Relaxed structures: P63/mmc Tl(10-10) on Pm-3m LiTl(110)

7 cells of Tl(10-10) on 8 of LiTl(110), with [1-21-6] along [1-13]; the film is strained by +0.2% and −2.0% in the plane and +1.5% along its normal. The learned potential PET-MAD placed the film on the substrate, for up to three pairs of terminations. DFT then relaxed up to 6 Å on each side of the interface, with the rest of the substrate held and the rest of the film rigid, and the same atoms of each slab alone.

The interface (Li40Tl96), relaxed in r2SCAN+rVV10:
136
Lattice="-10.2893 -4.8504 0 6.8595 -9.7008 0 0 0 35.84" pbc="T T F"
Li -3.442 -9.7 6.835
Li -0.012 -9.7 6.835
Li 3.418 -9.7 6.835
Li 6.848 -9.7 6.835
Li -6.871 -4.849 6.835
Li -3.442 -4.849 6.835
Li -0.012 -4.849 6.835
Li 3.418 -4.849 6.835
Tl -1.726 -12.124 6.946
Tl 1.703 -12.124 6.946
Tl -5.156 -7.274 6.946
Tl -1.726 -7.274 6.946
Tl 1.703 -7.274 6.946
Tl 5.133 -7.274 6.946
Tl -1.726 -2.424 6.946
Tl 1.703 -2.424 6.946
Tl -5.153 -9.696 9.212
Tl -1.723 -9.696 9.212
Tl 1.706 -9.696 9.212
Tl 5.136 -9.696 9.212
Tl -8.583 -4.846 9.212
Tl -5.153 -4.846 9.212
Tl -1.723 -4.846 9.212
Tl 1.706 -4.846 9.212
Li -3.436 -12.123 9.4
Li -0.007 -12.123 9.4
Li -6.866 -7.272 9.4
Li -3.436 -7.272 9.4
Li -0.007 -7.272 9.4
Li 3.423 -7.272 9.4
Li -3.436 -2.422 9.4
Li -0.007 -2.422 9.4
Tl -1.715 -12.126 11.7
Li -3.43 -9.701 11.7
Li 0 -9.701 11.7
Li 3.43 -9.701 11.7
Tl -5.145 -7.276 11.7
Tl -1.715 -7.276 11.7
Tl 1.715 -7.276 11.7
Tl 5.145 -7.276 11.7
Li -6.859 -4.85 11.7
Li -3.43 -4.85 11.7
Li 0 -4.85 11.7
Li 3.43 -4.85 11.7
Tl -5.145 -2.425 11.7
Tl -1.715 -2.425 11.7
Tl 1.715 -2.425 11.7
Li 0 0 11.7
Li -3.41 -7.26 13.991
Li 3.443 -7.252 14.038
Li -3.46 -2.435 14.047
Li -3.389 -12.137 14.096
Li -0.035 -12.1 14.095
Tl -5.135 -9.697 14.128
Tl -1.78 -9.695 14.099
Tl 1.761 -9.672 14.124
Tl 5.127 -9.72 14.119
Li -6.908 -7.282 14.07
Li -0.017 -7.262 14.137
Tl -8.551 -4.848 14.064
Tl -5.148 -4.836 14.122
Li 0.044 -2.436 14.127
Tl 1.754 -4.854 14.171
Tl -1.755 -4.844 14.166
Li -0.071 -9.571 16.35
Tl -5.096 -7.246 16.29
Tl 1.681 -12.063 16.447
Tl 5.161 -7.393 16.407
Li -10.142 -4.911 16.416
Tl -1.805 -2.366 16.413
Tl -1.883 -7.253 16.518
Tl 1.852 -7.282 16.509
Li -6.928 -4.905 16.47
Li -0.001 -4.901 16.539
Li -3.443 -9.733 16.636
Tl -1.694 -12.108 16.729
Li -6.746 -9.71 16.684
Tl -8.511 -7.359 16.716
Li 3.374 -9.726 16.818
Li -3.508 -4.767 16.764
Tl 5.714 -9.511 18.941
Tl 0.503 -10.223 19.022
Tl -0.033 -6.76 19.026
Tl -4.956 -10.777 19.127
Tl -5.953 -4.035 19.057
Tl -0.575 -3.346 19.088
Tl -5.578 -7.426 19.256
Tl -2.452 -8.832 19.688
Tl -8.513 -5.911 19.745
Tl -3.498 -1.943 19.716
Tl 2.913 -8.11 19.788
Tl 2.315 -4.668 19.759
Tl -2.059 -12.254 19.932
Tl -3.006 -5.423 19.859
Tl 0.167 -8.501 21.947
Tl -0.816 -1.497 21.942
Tl -4.752 -12.635 21.98
Tl 0.698 -11.94 21.969
Tl -0.315 -5.018 22.01
Tl -5.23 -9.187 22.072
Tl -5.708 -5.649 22.066
Tl -2.254 -10.534 22.94
Tl -8.184 -7.751 22.914
Tl -2.763 -7.103 22.931
Tl 3.101 -9.854 22.951
Tl 2.61 -6.393 22.963
Tl -8.663 -4.295 22.963
Tl -3.231 -3.593 22.954
Tl -4.959 -10.939 25.068
Tl 0.431 -10.246 25.068
Tl 5.82 -9.553 25.068
Tl -5.449 -7.474 25.068
Tl -0.059 -6.781 25.068
Tl -5.939 -4.01 25.068
Tl -0.549 -3.317 25.068
Tl -2.02 -12.319 26.084
Tl -2.51 -8.854 26.084
Tl 2.879 -8.161 26.084
Tl -8.39 -6.082 26.084
Tl -3 -5.389 26.084
Tl 2.389 -4.697 26.084
Tl -3.49 -1.925 26.084
Tl -4.712 -12.678 28.135
Tl 0.677 -11.985 28.135
Tl -5.202 -9.214 28.135
Tl 0.187 -8.521 28.135
Tl -5.692 -5.749 28.135
Tl -0.303 -5.056 28.135
Tl -0.792 -1.592 28.135
Tl -2.265 -10.595 29.145
Tl 3.125 -9.902 29.145
Tl -8.144 -7.823 29.145
Tl -2.755 -7.13 29.145
Tl 2.635 -6.437 29.145
Tl -8.634 -4.358 29.145
Tl -3.245 -3.666 29.145

The strained slab of P63/mmc Tl(10-10) alone (Tl56), relaxed in r2SCAN+rVV10:
56
Lattice="-10.2893 -4.8504 0 6.8595 -9.7008 0 0 0 24" pbc="T T F"
Tl -4.898 -11.457 6.866
Tl 0.492 -10.764 6.868
Tl 5.881 -10.072 6.869
Tl -5.386 -7.993 6.868
Tl 0.001 -7.3 6.87
Tl -5.88 -4.528 6.866
Tl -0.488 -3.835 6.866
Tl -1.954 -12.846 7.769
Tl -2.443 -9.382 7.769
Tl 2.947 -8.689 7.769
Tl -8.322 -6.611 7.768
Tl -2.933 -5.915 7.769
Tl 2.457 -5.224 7.769
Tl -3.423 -2.454 7.77
Tl 0.742 -12.393 9.893
Tl -5.136 -9.621 9.893
Tl 0.253 -8.928 9.894
Tl 5.643 -8.234 9.893
Tl -5.626 -6.156 9.893
Tl -0.237 -5.463 9.893
Tl -0.726 -1.999 9.893
Tl -2.198 -11.009 10.875
Tl 3.192 -10.317 10.874
Tl -2.688 -7.545 10.873
Tl 2.701 -6.852 10.874
Tl -8.568 -4.774 10.873
Tl -3.178 -4.08 10.875
Tl 2.212 -3.387 10.874
Tl -4.969 -10.944 13.015
Tl 0.421 -10.251 13.015
Tl 5.81 -9.558 13.015
Tl -5.459 -7.479 13.015
Tl -0.069 -6.787 13.015
Tl -5.949 -4.015 13.015
Tl -0.559 -3.322 13.015
Tl -2.031 -12.324 14.03
Tl -2.52 -8.859 14.03
Tl 2.869 -8.166 14.03
Tl -8.4 -6.087 14.03
Tl -3.01 -5.394 14.03
Tl 2.379 -4.702 14.03
Tl -3.5 -1.93 14.03
Tl -4.722 -12.683 16.081
Tl 0.667 -11.99 16.081
Tl -5.212 -9.219 16.081
Tl 0.177 -8.526 16.081
Tl -5.702 -5.754 16.081
Tl -0.313 -5.061 16.081
Tl -0.803 -1.597 16.081
Tl -2.275 -10.6 17.091
Tl 3.115 -9.907 17.091
Tl -8.155 -7.828 17.091
Tl -2.765 -7.135 17.091
Tl 2.625 -6.442 17.091
Tl -8.645 -4.363 17.091
Tl -3.255 -3.671 17.091
